Relaxed point defects in BaSr2Ti2O7 (I4/mmm)

Each is one defect in a periodic cell, named by the atoms that it adds and removes. Nearby atoms may have rearranged, and its site needn't be the most stable one. Unless it was free, the lattice is the bulk crystal's, which may come from another functional.

O in place of one Ba atom (Ba8O64Sr18Ti18, charge -2), loosely relaxed in r2SCAN:
108
Lattice="11.8333 0 0 0 11.8333 0 5.9166 5.9166 10.2633" pbc="T T T"
O 0.003 0.002 0.001
Ba 1.963 1.945 0.015
Ba 5.943 1.979 0.017
Ba 9.874 1.97 0.007
O 3.916 3.86 0.012
O 7.926 3.909 0.008
O 0.013 7.885 0.004
O 7.946 7.935 0.022
Ba 5.937 9.838 0.017
Ba 1.962 9.868 0.018
Ba 9.882 9.864 0.009
O 7.905 11.835 0.004
Ba 1.954 5.906 0.06
O 3.869 7.987 0.068
O 3.952 1.961 2.048
Ti 3.997 3.972 1.969
Ti 7.86 3.976 2.002
Ti 3.991 7.841 1.955
Ti 7.857 7.841 1.981
O 7.898 1.967 2.052
O 11.838 1.971 2.063
O 1.969 3.944 2.051
O 5.927 3.912 2.074
O 9.872 3.941 2.052
Ti 11.834 3.941 2.078
O 3.925 5.914 2.058
O 7.925 5.913 2.077
O 11.824 5.915 2.082
O 1.96 7.884 2.076
O 5.922 7.917 2.071
O 9.872 7.889 2.055
Ti 11.838 7.882 2.087
O 3.955 9.886 2.073
O 7.893 9.871 2.058
O 11.841 9.865 2.073
O 1.984 11.835 2.067
Ti 3.964 11.823 2.109
O 5.925 11.837 2.065
Ti 7.902 11.825 2.071
O 9.872 11.835 2.077
Ti 11.847 11.829 2.098
Sr 5.91 5.923 3.745
Sr 9.831 5.916 3.795
Sr 13.868 5.919 3.786
Sr 5.922 9.807 3.793
Sr 9.834 9.817 3.801
Sr 13.855 9.805 3.8
Sr 5.926 13.836 3.789
Sr 9.846 13.821 3.804
Sr 13.854 13.849 3.793
O 3.95 3.941 3.983
O 7.908 3.925 3.994
O 11.831 3.923 4.003
O 3.948 7.891 4.004
O 7.899 7.899 3.994
O 11.826 7.899 4.014
O 3.952 11.848 4.013
O 7.899 11.841 4.005
O 11.847 11.844 4.002
O 5.953 5.903 6.254
O 9.884 5.911 6.263
O 13.795 5.928 6.258
O 5.903 9.876 6.263
O 9.878 9.871 6.294
O 13.805 9.874 6.276
O 9.907 13.663 6.324
O 5.941 13.8 6.263
O 13.87 13.805 6.266
Sr 7.841 11.817 6.449
Sr 3.959 3.919 6.466
Sr 7.87 3.949 6.466
Sr 11.891 4.014 6.451
Sr 3.93 7.929 6.472
Sr 7.885 7.855 6.457
Sr 11.877 7.853 6.47
Sr 3.945 11.839 6.496
Sr 11.925 11.803 6.454
Ti 5.913 5.915 8.195
O 7.898 5.908 8.206
Ti 9.868 5.86 8.233
O 11.85 5.912 8.22
Ti 13.834 5.92 8.218
O 15.805 5.949 8.192
O 5.914 7.884 8.199
O 9.844 7.863 8.2
O 13.832 7.887 8.22
Ti 9.913 9.734 8.234
O 11.832 9.739 8.181
O 7.868 9.794 8.201
Ti 5.938 9.854 8.216
O 15.772 9.872 8.222
O 5.943 11.831 8.219
O 13.813 11.845 8.202
Ti 5.933 13.8 8.224
Ti 9.909 13.801 8.22
Ti 13.771 13.804 8.235
O 15.82 13.8 8.223
O 7.897 13.861 8.211
O 11.949 14.119 8.166
O 5.913 15.789 8.209
O 9.863 15.768 8.183
O 13.922 15.827 8.212
Ti 13.78 9.903 8.268
O 9.491 11.71 8.305
O 10.847 12.182 8.618
O 9.876 5.905 10.213
O 5.916 9.86 10.261
Ba 15.747 11.837 10.26

O in place of one Ba atom (Ba8O64Sr18Ti18, charge -4), loosely relaxed in r2SCAN:
108
Lattice="11.8333 0 0 0 11.8333 0 5.9166 5.9166 10.2633" pbc="T T T"
Ba 1.966 1.953 0.035
Ba 9.867 1.955 0.035
O 11.838 3.927 0.039
Ba 5.917 1.997 0.056
O 11.836 7.868 0.095
Ba 5.916 9.834 0.055
O 11.837 11.814 0.058
O 3.837 7.935 0.189
O 7.996 7.932 0.183
Ti 11.828 3.961 2.042
O 11.834 5.903 2.049
Ti 3.992 7.836 1.982
Ti 7.843 7.836 1.976
Ti 11.835 7.87 2.044
O 7.901 1.95 2.069
O 3.936 1.952 2.07
O 11.834 1.957 2.08
O 1.983 3.932 2.065
O 5.919 3.895 2.094
O 9.856 3.932 2.066
Ti 3.969 3.973 2.09
Ti 7.857 3.976 2.087
O 3.919 5.886 2.124
O 7.918 5.885 2.12
O 1.956 7.869 2.127
O 5.917 7.91 2.142
O 9.877 7.87 2.124
O 11.835 9.84 2.063
O 3.951 9.875 2.118
O 7.885 9.872 2.117
O 1.986 11.818 2.087
O 5.918 11.841 2.082
O 9.851 11.816 2.086
Ti 11.832 11.795 2.053
Ti 3.942 11.804 2.155
Ti 7.889 11.806 2.152
Sr 5.921 5.962 3.795
Sr 9.836 5.962 3.804
Sr 13.827 5.959 3.805
Sr 5.916 9.772 3.845
Sr 9.838 9.761 3.808
Sr 13.833 9.758 3.81
Sr 5.919 13.811 3.825
Sr 9.899 13.809 3.834
Sr 13.763 13.814 3.837
O 3.97 3.921 4.011
O 7.874 3.918 4.009
O 11.835 3.984 3.975
O 3.979 11.828 4.037
O 7.857 11.824 4.035
O 11.839 11.766 3.981
O 3.933 7.878 4.089
O 7.902 7.883 4.083
O 11.835 7.857 4.055
O 9.441 13.763 6.186
O 14.226 13.76 6.188
O 5.918 5.904 6.285
O 9.863 5.923 6.279
O 13.812 5.922 6.281
O 5.921 9.823 6.308
O 9.879 9.756 6.28
O 13.794 9.758 6.282
O 5.92 13.781 6.281
Sr 11.837 4.271 6.362
Sr 11.831 11.474 6.372
Sr 3.902 3.864 6.517
Sr 7.93 3.867 6.512
Sr 3.891 7.901 6.511
Sr 7.939 7.897 6.506
Sr 11.831 7.896 6.51
Sr 3.939 11.859 6.521
Sr 7.896 11.859 6.517
O 11.831 13.801 6.755
Ti 10.203 13.767 7.993
Ti 13.453 13.767 7.993
O 9.88 11.799 8.12
O 13.789 11.799 8.122
Ti 5.912 5.893 8.167
O 7.898 5.862 8.235
O 15.777 5.862 8.236
O 11.837 5.962 8.248
O 11.838 9.744 8.239
O 7.897 9.842 8.248
O 15.782 9.843 8.249
Ti 5.912 9.86 8.217
O 5.923 11.789 8.249
Ti 5.92 13.795 8.208
O 9.987 15.695 8.166
O 13.683 15.691 8.17
O 5.922 15.777 8.234
Ti 9.861 5.94 8.277
Ti 13.799 5.942 8.277
O 9.843 7.843 8.266
O 13.83 7.841 8.268
O 5.921 7.852 8.254
Ti 9.894 9.915 8.326
Ti 13.762 9.916 8.327
O 7.837 13.785 8.306
O 15.843 13.783 8.306
O 11.831 13.596 8.98
Ba 7.964 11.867 10.25
Ba 15.706 11.865 10.247
Ba 15.76 15.733 10.249
O 9.861 17.711 10.235
O 13.812 17.707 10.237
O 9.831 9.819 10.25
O 13.84 9.82 10.251
Ba 7.911 15.733 10.252

O in place of one Ba atom (Ba8O64Sr18Ti18, charge +1, atomic moments summing to 0.9 μB), loosely relaxed in r2SCAN:
108
Lattice="11.8333 0 0 0 11.8333 0 5.9166 5.9166 10.2633" pbc="T T T"
O 7.925 3.941 0
O 4.758 7.495 0.003
O 7.031 7.468 0.003
O 3.945 1.942 2.035
O 7.892 1.941 2.038
O 11.834 1.959 2.026
O 1.977 3.948 2.031
O 5.919 3.899 2.048
O 9.861 3.947 2.032
Ti 3.99 4.029 1.992
Ti 7.846 4.03 1.987
Ti 11.832 3.973 2.024
O 11.834 5.912 2.027
O 2.021 7.869 1.975
O 9.818 7.869 1.975
Ti 11.834 7.892 2.027
O 3.97 9.769 1.994
O 7.868 9.766 1.991
O 11.835 9.839 2.041
O 1.977 11.809 2.039
O 5.919 11.827 2.035
O 9.86 11.81 2.038
Ti 3.943 11.879 2.039
Ti 7.892 11.878 2.038
Ti 11.834 11.846 2.053
O 3.922 5.927 2.158
O 7.917 5.929 2.156
Ti 3.984 7.883 2.334
Ti 7.855 7.883 2.34
O 5.92 7.892 2.458
Sr 9.844 13.844 3.716
Sr 13.826 13.844 3.712
Sr 5.918 5.758 3.826
Sr 9.905 5.874 3.806
Sr 13.764 5.876 3.805
Sr 9.884 9.887 3.798
Sr 13.784 9.885 3.796
Sr 5.917 9.999 3.829
Sr 5.918 13.842 3.791
O 3.975 3.911 3.972
O 7.861 3.916 3.972
O 11.835 3.951 3.972
O 11.836 7.863 3.953
O 3.959 11.759 3.965
O 7.877 11.756 3.964
O 11.834 11.808 3.976
O 3.765 7.918 4.126
O 8.076 7.918 4.13
O 9.686 13.838 6.13
O 13.986 13.844 6.124
O 9.874 5.839 6.291
O 13.8 5.837 6.29
O 5.917 5.899 6.279
O 9.9 9.83 6.281
O 13.771 9.832 6.281
O 5.917 9.87 6.282
O 5.92 13.773 6.301
Sr 11.833 4.088 6.424
Sr 11.83 11.687 6.431
Sr 3.98 3.972 6.455
Sr 7.861 3.973 6.455
Sr 3.93 7.928 6.539
Sr 7.907 7.929 6.541
Sr 11.834 7.914 6.466
Sr 3.988 11.796 6.45
Sr 7.852 11.793 6.45
O 11.835 13.816 7.806
Ti 9.896 13.802 7.923
Ti 13.77 13.803 7.913
O 9.839 11.845 8.1
O 13.831 11.848 8.098
Ti 5.918 5.932 8.207
O 7.895 5.896 8.215
O 11.837 5.91 8.222
O 15.777 5.895 8.217
Ti 9.86 5.962 8.219
Ti 13.809 5.962 8.216
O 5.918 7.877 8.229
O 9.863 7.86 8.218
O 13.809 7.859 8.217
O 11.836 9.818 8.204
Ti 5.918 9.892 8.233
O 7.894 9.864 8.223
O 15.775 9.866 8.222
O 5.92 11.829 8.225
Ti 5.917 13.814 8.232
O 5.92 15.756 8.216
Ti 9.904 9.946 8.259
Ti 13.762 9.947 8.252
O 7.938 13.789 8.278
O 15.732 13.788 8.277
O 9.883 15.688 8.26
O 13.788 15.685 8.263
Ba 7.887 7.899 10.259
Ba 15.782 7.899 10.257
Ba 11.835 7.958 10.258
O 5.917 9.886 10.256
O 9.829 9.856 10.259
Ba 7.945 11.845 10.259
Ba 15.724 11.846 10.258
O 11.811 12.639 10.254
O 5.92 13.801 10.256
Ba 7.889 15.792 10.26
Ba 15.783 15.792 10.26
Ba 11.835 15.891 10.259
O 5.919 17.709 10.258
O 9.859 17.732 10.258
O 13.813 17.732 10.259

O in place of one Ba atom (Ba8O64Sr18Ti18, charge -1, atomic moments summing to 0.9 μB), loosely relaxed in r2SCAN:
108
Lattice="11.8333 0 0 0 11.8333 0 5.9166 5.9166 10.2633" pbc="T T T"
Ba 1.947 1.943 0.025
Ba 5.936 1.976 0.017
Ba 9.876 1.96 0.006
O 0.009 3.94 0.007
Ba 1.988 5.906 0.012
O 7.926 7.93 0.014
Ba 5.949 9.839 0.007
Ba 1.931 9.888 0.026
Ba 9.875 9.856 0.009
O 3.863 8.072 0.101
O 3.953 1.949 2.042
O 7.896 1.968 2.04
O 1.978 3.938 2.035
O 9.868 3.943 2.045
Ti 11.839 3.945 2.047
Ti 3.998 3.995 1.997
Ti 7.859 3.974 1.99
Ti 7.834 7.831 1.959
O 9.884 7.883 2.036
O 7.899 9.875 2.047
O 5.927 11.827 2.047
O 11.837 1.957 2.064
O 5.918 3.908 2.051
O 3.919 5.918 2.066
O 7.926 5.913 2.062
O 11.843 5.913 2.052
O 1.974 7.881 2.1
Ti 3.966 7.869 2.107
O 5.923 7.915 2.093
Ti 11.823 7.878 2.077
O 3.953 9.855 2.066
O 11.838 9.866 2.073
O 1.974 11.827 2.064
Ti 3.96 11.843 2.082
Ti 7.897 11.818 2.077
O 9.877 11.831 2.081
Ti 11.834 11.827 2.145
Sr 5.94 5.903 3.747
Sr 9.837 5.92 3.783
Sr 13.818 5.896 3.785
Sr 5.947 9.842 3.794
Sr 9.813 9.795 3.809
Sr 13.83 9.842 3.809
Sr 5.932 13.825 3.785
Sr 13.852 13.844 3.784
Sr 9.836 13.85 3.782
O 3.951 3.928 3.964
O 7.884 3.938 3.974
O 11.861 3.938 3.984
O 3.951 7.901 4.032
O 7.919 7.891 3.986
O 11.818 7.885 4.008
O 3.963 11.825 3.998
O 7.884 11.84 4
O 11.857 11.829 4.025
O 5.96 5.9 6.246
O 9.898 5.88 6.264
O 13.797 5.927 6.255
O 5.943 9.87 6.266
O 9.855 9.927 6.301
O 13.814 9.869 6.279
O 5.978 13.785 6.268
O 9.874 13.789 6.252
O 13.931 13.812 6.254
Sr 7.85 3.954 6.439
Sr 11.886 4.01 6.43
Sr 7.852 7.861 6.444
Sr 3.961 3.938 6.459
Sr 3.922 7.903 6.496
Sr 11.885 7.856 6.468
Sr 3.937 11.819 6.478
Sr 7.857 11.803 6.463
Sr 11.859 11.783 6.502
O 9.862 11.742 8.149
Ti 9.895 13.893 8.143
O 11.912 13.966 8.059
Ti 5.904 5.917 8.217
O 7.92 5.904 8.199
Ti 9.854 5.884 8.213
O 11.854 5.905 8.219
Ti 13.814 5.905 8.229
O 15.806 5.918 8.183
O 9.872 7.841 8.171
O 5.931 7.882 8.196
O 13.83 7.891 8.22
O 7.91 9.82 8.218
O 11.841 9.786 8.191
Ti 5.901 9.859 8.207
O 15.808 9.865 8.217
O 5.956 11.823 8.219
O 13.83 11.848 8.187
Ti 5.905 13.799 8.217
O 7.975 13.774 8.219
Ti 13.766 13.78 8.19
O 15.835 13.799 8.22
O 5.953 15.763 8.2
O 9.873 15.77 8.187
O 13.877 15.8 8.205
Ti 9.858 9.7 8.264
Ti 13.739 9.89 8.271
O 10.521 12.337 9.285
O 5.917 5.908 10.208
O 9.872 5.899 10.234
O 13.831 5.915 10.247
O 9.82 9.773 10.229
O 13.853 9.824 10.257
Ba 15.747 11.836 10.252
O 5.954 13.8 10.257

O in place of one Ba atom (Ba8O64Sr18Ti18, charge -3, atomic moments summing to 0.9 μB), loosely relaxed in r2SCAN:
108
Lattice="11.8333 0 0 0 11.8333 0 5.9166 5.9166 10.2633" pbc="T T T"
Ba 1.967 1.953 0.04
Ba 9.869 1.952 0.04
O 11.836 3.925 0.038
Ba 1.984 9.831 0.002
Ba 9.852 9.83 0.002
Ba 5.917 9.859 0.04
Ba 5.915 2.002 0.053
O 3.857 7.921 0.122
O 7.978 7.92 0.121
O 11.835 7.869 0.079
O 11.836 11.813 0.059
Ti 3.99 7.832 1.954
Ti 7.844 7.833 1.954
O 3.94 1.951 2.073
O 7.898 1.95 2.072
O 11.836 1.956 2.079
O 1.982 3.932 2.072
O 5.919 3.893 2.091
O 9.858 3.932 2.073
Ti 3.973 3.972 2.084
Ti 7.854 3.973 2.082
Ti 11.831 3.951 2.059
O 3.917 5.89 2.103
O 7.919 5.888 2.103
O 11.835 5.899 2.063
O 1.962 7.871 2.098
O 5.917 7.909 2.102
O 9.872 7.871 2.099
Ti 11.835 7.87 2.052
O 11.835 9.844 2.079
O 3.951 9.867 2.089
O 7.886 9.865 2.089
O 1.985 11.817 2.092
Ti 3.946 11.803 2.139
O 5.918 11.835 2.07
Ti 7.889 11.805 2.139
O 9.853 11.816 2.092
Ti 11.835 11.802 2.07
Sr 5.916 5.962 3.776
Sr 9.835 5.959 3.804
Sr 13.831 5.958 3.803
Sr 5.917 9.773 3.824
Sr 9.832 9.765 3.805
Sr 13.837 9.764 3.805
Sr 5.918 13.803 3.826
Sr 9.877 13.809 3.824
Sr 13.79 13.81 3.825
O 3.968 3.925 4.008
O 7.873 3.924 4.005
O 11.838 3.947 3.997
O 11.834 7.855 4.041
O 3.977 11.819 4.027
O 7.86 11.818 4.028
O 11.838 11.806 4.005
O 3.944 7.877 4.052
O 7.89 7.876 4.05
O 9.454 13.774 6.218
O 14.209 13.772 6.222
O 5.917 5.898 6.283
O 9.858 5.908 6.281
O 13.815 5.906 6.282
O 5.921 9.823 6.3
O 9.881 9.77 6.278
O 13.793 9.771 6.279
O 5.916 13.78 6.297
Sr 11.835 4.242 6.394
Sr 11.833 11.512 6.414
Sr 3.927 3.899 6.501
Sr 7.905 3.9 6.498
Sr 3.893 7.909 6.492
Sr 7.938 7.907 6.491
Sr 11.831 7.899 6.502
Sr 3.954 11.826 6.507
Sr 7.879 11.827 6.506
O 11.826 13.8 7.001
O 9.843 11.798 8.137
O 13.829 11.796 8.139
Ti 10.029 13.777 8.062
Ti 13.638 13.776 8.065
Ti 5.912 5.903 8.173
O 7.893 5.869 8.232
O 11.837 5.95 8.246
O 15.78 5.869 8.233
O 5.921 7.85 8.243
O 7.889 9.832 8.245
O 11.838 9.758 8.236
O 15.79 9.831 8.247
Ti 5.913 9.856 8.219
O 5.92 11.798 8.247
Ti 5.918 13.797 8.22
O 9.953 15.699 8.191
O 13.717 15.697 8.192
O 5.919 15.767 8.239
Ti 9.855 5.954 8.272
Ti 13.805 5.955 8.272
O 9.843 7.847 8.254
O 13.829 7.845 8.254
Ti 9.887 9.913 8.329
Ti 13.768 9.911 8.329
O 7.863 13.786 8.301
O 15.807 13.786 8.302
O 11.837 13.552 8.932
O 9.825 9.814 10.249
O 13.847 9.813 10.249
O 9.859 17.719 10.236
O 13.813 17.718 10.238
Ba 7.943 11.844 10.262
Ba 15.726 11.845 10.261

O in place of one Sr atom (Ba9O64Sr17Ti18, charge -2), loosely relaxed in r2SCAN:
108
Lattice="11.8333 0 0 0 11.8333 0 5.9166 5.9166 10.2633" pbc="T T T"
Ba 5.922 1.976 0.006
Ba 9.83 2.004 0.002
O 11.84 3.927 0.048
Ba 1.985 5.909 0.006
Ba 9.853 5.917 0.005
O 11.828 7.864 0.008
Ba 5.932 9.841 0.002
Ba 9.835 9.825 0.004
O 3.963 11.832 0.018
O 7.912 11.821 0.044
O 11.839 11.84 0.03
O 3.954 3.946 0.056
O 7.878 3.951 0.058
O 3.958 7.874 0.057
O 7.888 7.881 0.062
Ti 11.83 11.856 1.913
Ti 7.872 3.964 2.033
Ti 3.973 7.863 2.03
O 11.838 9.832 1.994
O 1.994 11.81 2.012
O 11.836 1.938 2.111
O 3.942 1.963 2.093
O 7.891 1.966 2.071
O 1.97 3.926 2.095
Ti 3.941 3.927 2.059
O 5.918 3.937 2.06
O 9.866 3.95 2.07
Ti 11.831 3.97 2.081
O 3.95 5.912 2.064
O 7.889 5.91 2.059
O 11.841 5.907 2.081
O 1.974 7.876 2.066
O 5.918 7.887 2.064
Ti 7.916 7.901 2.075
O 9.869 7.875 2.097
Ti 11.842 7.919 2.086
O 3.964 9.859 2.07
O 7.914 9.865 2.105
Ti 3.936 11.819 2.073
O 5.928 11.827 2.062
Ti 7.878 11.837 2.086
O 9.907 11.833 2.111
Sr 5.921 5.909 3.792
Sr 9.837 5.922 3.811
Sr 13.842 5.909 3.805
Sr 5.932 9.833 3.808
Sr 13.866 9.81 3.821
Sr 5.916 13.823 3.808
Sr 9.804 13.877 3.84
Sr 10.013 10.037 3.917
O 12.171 11.617 3.936
Sr 13.71 13.713 3.861
O 3.977 3.968 4.014
O 7.869 3.967 4.018
O 11.822 3.962 4.023
O 7.839 7.831 4.019
O 3.955 7.879 4.017
O 11.865 7.91 4.019
O 3.95 11.814 4.013
O 7.852 11.848 4.016
O 11.155 12.159 4.86
O 5.916 5.912 6.279
O 9.886 5.917 6.285
O 13.808 5.913 6.284
O 9.712 9.67 6.301
O 13.956 9.706 6.28
O 5.919 9.853 6.283
O 5.916 13.787 6.284
O 13.965 13.94 6.286
O 9.658 13.993 6.31
Sr 3.949 3.926 6.479
Sr 7.881 3.947 6.49
Sr 11.826 3.932 6.477
Sr 3.945 7.887 6.484
Sr 7.907 7.887 6.481
Sr 11.831 7.867 6.481
Sr 3.964 11.832 6.476
Sr 7.906 11.842 6.47
Ti 9.903 9.89 8.117
Ti 13.772 9.892 8.101
Ti 9.899 13.765 8.109
Ti 13.773 13.759 8.114
Ti 5.917 5.915 8.165
O 7.885 5.915 8.225
Ti 9.869 5.909 8.234
O 11.848 5.911 8.225
Ti 13.807 5.908 8.216
O 15.793 5.912 8.23
O 5.921 7.874 8.227
O 11.839 9.797 8.21
Ti 5.924 9.863 8.213
O 5.92 11.821 8.219
O 9.806 11.829 8.209
O 13.866 11.824 8.21
Ti 5.925 13.799 8.239
O 11.834 13.857 8.208
O 5.918 15.783 8.231
O 13.813 15.784 8.245
O 9.868 7.868 8.267
O 13.811 7.868 8.255
O 7.877 9.856 8.254
O 15.795 9.855 8.254
O 7.871 13.798 8.268
O 15.79 13.8 8.25
O 9.868 15.793 8.266
Ba 11.84 11.833 10.198
Ba 7.924 7.917 10.261
Ba 7.923 15.742 10.258

O in place of one Sr atom (Ba9O64Sr17Ti18, charge -4), loosely relaxed in r2SCAN:
108
Lattice="11.8333 0 0 0 11.8333 0 5.9166 5.9166 10.2633" pbc="T T T"
Ba 5.948 1.993 0.006
Ba 9.861 1.989 0.037
O 0.023 3.951 0.019
Ba 9.869 5.915 0.009
Ba 5.947 9.836 0.002
Ba 9.862 9.846 0.035
O 3.953 11.827 0.01
O 7.911 3.946 0.07
O 3.972 3.958 0.063
O 3.971 7.865 0.073
O 7.912 7.879 0.071
O 2.026 11.829 1.909
O 5.871 11.826 1.893
O 11.862 1.982 2.029
Ti 3.97 3.948 2.026
Ti 3.97 7.874 2.027
O 11.858 9.838 2.027
Ti 3.958 11.829 2.009
O 3.951 1.973 2.07
O 7.901 1.967 2.086
O 1.991 3.947 2.061
O 5.928 3.945 2.06
Ti 7.919 3.944 2.069
Ti 11.856 3.948 2.086
O 9.889 3.966 2.086
O 3.961 5.908 2.067
O 7.905 5.908 2.068
O 11.859 5.913 2.076
O 1.987 7.877 2.061
O 5.929 7.876 2.066
Ti 7.92 7.899 2.073
O 9.891 7.857 2.081
Ti 11.857 7.901 2.099
O 3.951 9.844 2.07
O 7.904 9.85 2.084
Ti 7.864 11.839 2.144
O 9.862 11.829 2.104
Ti 11.868 11.842 2.085
Sr 5.934 5.912 3.794
Sr 9.855 5.912 3.817
Sr 13.863 5.914 3.804
Sr 5.886 9.827 3.791
Sr 13.84 9.898 3.814
Sr 5.887 13.835 3.792
Sr 13.837 13.771 3.816
O 7.413 11.824 3.905
O 12.155 11.828 3.85
O 11.914 3.946 4.018
O 3.964 3.96 4.016
O 7.856 3.992 4.024
O 7.868 7.828 4.027
O 3.962 7.865 4.021
O 11.905 7.875 4.018
Sr 9.995 9.975 3.976
O 3.937 11.827 3.994
Sr 10 13.707 3.971
O 9.715 11.84 5.149
O 5.925 5.911 6.269
O 9.896 5.909 6.288
O 13.832 5.908 6.27
O 13.982 9.73 6.269
O 5.893 9.842 6.274
O 5.893 13.805 6.269
O 13.99 13.924 6.27
O 9.852 9.385 6.36
Sr 7.88 11.84 6.392
O 9.849 14.286 6.354
Sr 3.97 3.965 6.484
Sr 7.89 3.987 6.49
Sr 11.856 3.997 6.486
Sr 7.898 7.845 6.494
Sr 11.858 7.841 6.491
Sr 3.967 7.867 6.485
Sr 3.975 11.843 6.464
Ti 9.916 9.892 8.09
Ti 13.793 9.899 8.099
Ti 9.91 13.803 8.085
Ti 13.788 13.78 8.102
Ti 5.925 5.926 8.248
O 7.901 5.91 8.211
O 11.872 5.91 8.224
O 15.804 5.912 8.22
O 5.932 7.883 8.226
O 13.841 7.876 8.242
O 7.905 9.849 8.209
O 11.878 9.796 8.232
Ti 5.924 9.873 8.209
O 5.905 11.823 8.231
O 9.843 11.829 8.193
O 13.895 11.827 8.213
Ti 5.921 13.813 8.22
O 7.909 13.806 8.206
O 11.877 13.86 8.228
O 5.931 15.77 8.222
O 13.842 15.771 8.241
Ti 9.879 5.921 8.265
Ti 13.829 5.922 8.258
O 15.81 9.846 8.258
O 15.811 13.808 8.259
O 9.888 7.831 8.367
O 9.888 15.815 8.377
O 5.922 5.909 10.208
O 13.834 5.909 10.234
Ba 7.917 11.832 10.235
Ba 11.867 11.833 10.191
Ba 7.912 7.916 10.259
O 5.941 13.79 10.258
Ba 7.911 15.748 10.259

O in place of one Sr atom (Ba9O64Sr17Ti18, charge -1, atomic moments summing to 0.9 μB), loosely relaxed in r2SCAN:
108
Lattice="11.8333 0 0 0 11.8333 0 5.9166 5.9166 10.2633" pbc="T T T"
O 11.839 3.923 0.043
Ba 1.987 5.913 0
Ba 9.856 5.912 0.001
O 11.836 7.905 0.044
O 3.935 11.833 0.042
O 7.925 11.831 0.047
O 3.959 3.953 0.06
O 7.882 3.953 0.062
O 3.959 7.873 0.057
O 7.883 7.872 0.066
O 11.831 11.832 0.061
Ti 11.834 11.832 1.894
Ti 3.959 3.952 2.028
Ti 7.881 3.953 2.028
Ti 3.959 7.875 2.026
Ti 7.88 7.876 2.026
O 11.841 1.94 2.135
O 3.952 1.964 2.072
O 7.9 1.964 2.072
O 1.975 3.939 2.075
O 5.922 3.943 2.069
O 9.872 3.941 2.076
Ti 11.838 3.95 2.079
O 3.952 5.911 2.072
O 7.892 5.913 2.071
O 11.841 5.913 2.07
O 1.975 7.887 2.07
O 5.922 7.881 2.068
O 9.873 7.89 2.074
Ti 11.837 7.884 2.076
O 3.953 9.861 2.069
O 7.899 9.864 2.07
O 11.841 9.886 2.132
O 1.958 11.831 2.112
Ti 3.948 11.832 2.065
O 5.927 11.832 2.051
Ti 7.878 11.833 2.074
O 9.916 11.831 2.17
Sr 5.92 5.913 3.782
Sr 9.85 5.918 3.803
Sr 13.827 5.915 3.808
Sr 5.927 9.834 3.807
Sr 9.809 9.828 3.822
Sr 13.866 9.82 3.818
Sr 5.921 13.827 3.809
Sr 9.813 13.836 3.824
Sr 13.866 13.838 3.818
O 3.949 3.945 4.012
O 11.841 3.947 4.019
O 7.893 3.95 4.011
O 3.951 7.88 4.01
O 7.894 7.878 4.011
O 11.843 7.885 4.016
O 3.987 11.828 4.008
O 7.842 11.835 4.01
O 12.137 11.818 4.165
O 11.157 11.841 5.089
O 5.922 5.913 6.264
O 9.869 5.914 6.291
O 13.815 5.913 6.289
O 9.718 9.689 6.278
O 13.945 9.717 6.268
O 5.918 9.86 6.29
O 5.92 13.8 6.29
O 13.946 13.94 6.266
O 9.714 13.976 6.281
Sr 3.949 3.939 6.481
Sr 7.893 3.941 6.482
Sr 11.834 3.956 6.474
Sr 3.951 7.893 6.479
Sr 7.893 7.893 6.478
Sr 11.837 7.873 6.47
Sr 3.956 11.831 6.464
Sr 7.897 11.832 6.457
Ti 5.918 5.917 8.13
Ti 9.904 9.895 8.096
Ti 13.768 9.899 8.089
Ti 9.903 13.764 8.099
Ti 13.767 13.762 8.085
O 7.879 5.916 8.23
Ti 9.867 5.915 8.22
O 11.843 5.916 8.236
Ti 13.809 5.916 8.213
O 15.798 5.915 8.228
O 5.921 7.87 8.23
O 13.816 7.873 8.244
O 11.837 9.798 8.199
Ti 5.923 9.863 8.215
O 7.88 9.858 8.246
O 15.792 9.857 8.242
O 5.921 11.83 8.229
O 9.805 11.83 8.192
O 13.866 11.829 8.202
Ti 5.923 13.805 8.213
O 7.879 13.803 8.248
O 15.791 13.803 8.243
O 11.836 13.859 8.2
O 5.922 15.79 8.233
O 13.814 15.783 8.242
O 9.862 7.872 8.253
O 9.863 15.792 8.255
Ba 11.833 11.827 10.18
Ba 7.927 7.921 10.26
Ba 11.838 7.899 10.259
Ba 15.747 7.924 10.258
Ba 7.929 15.742 10.259
Ba 15.745 15.741 10.256
Ba 11.84 15.763 10.259
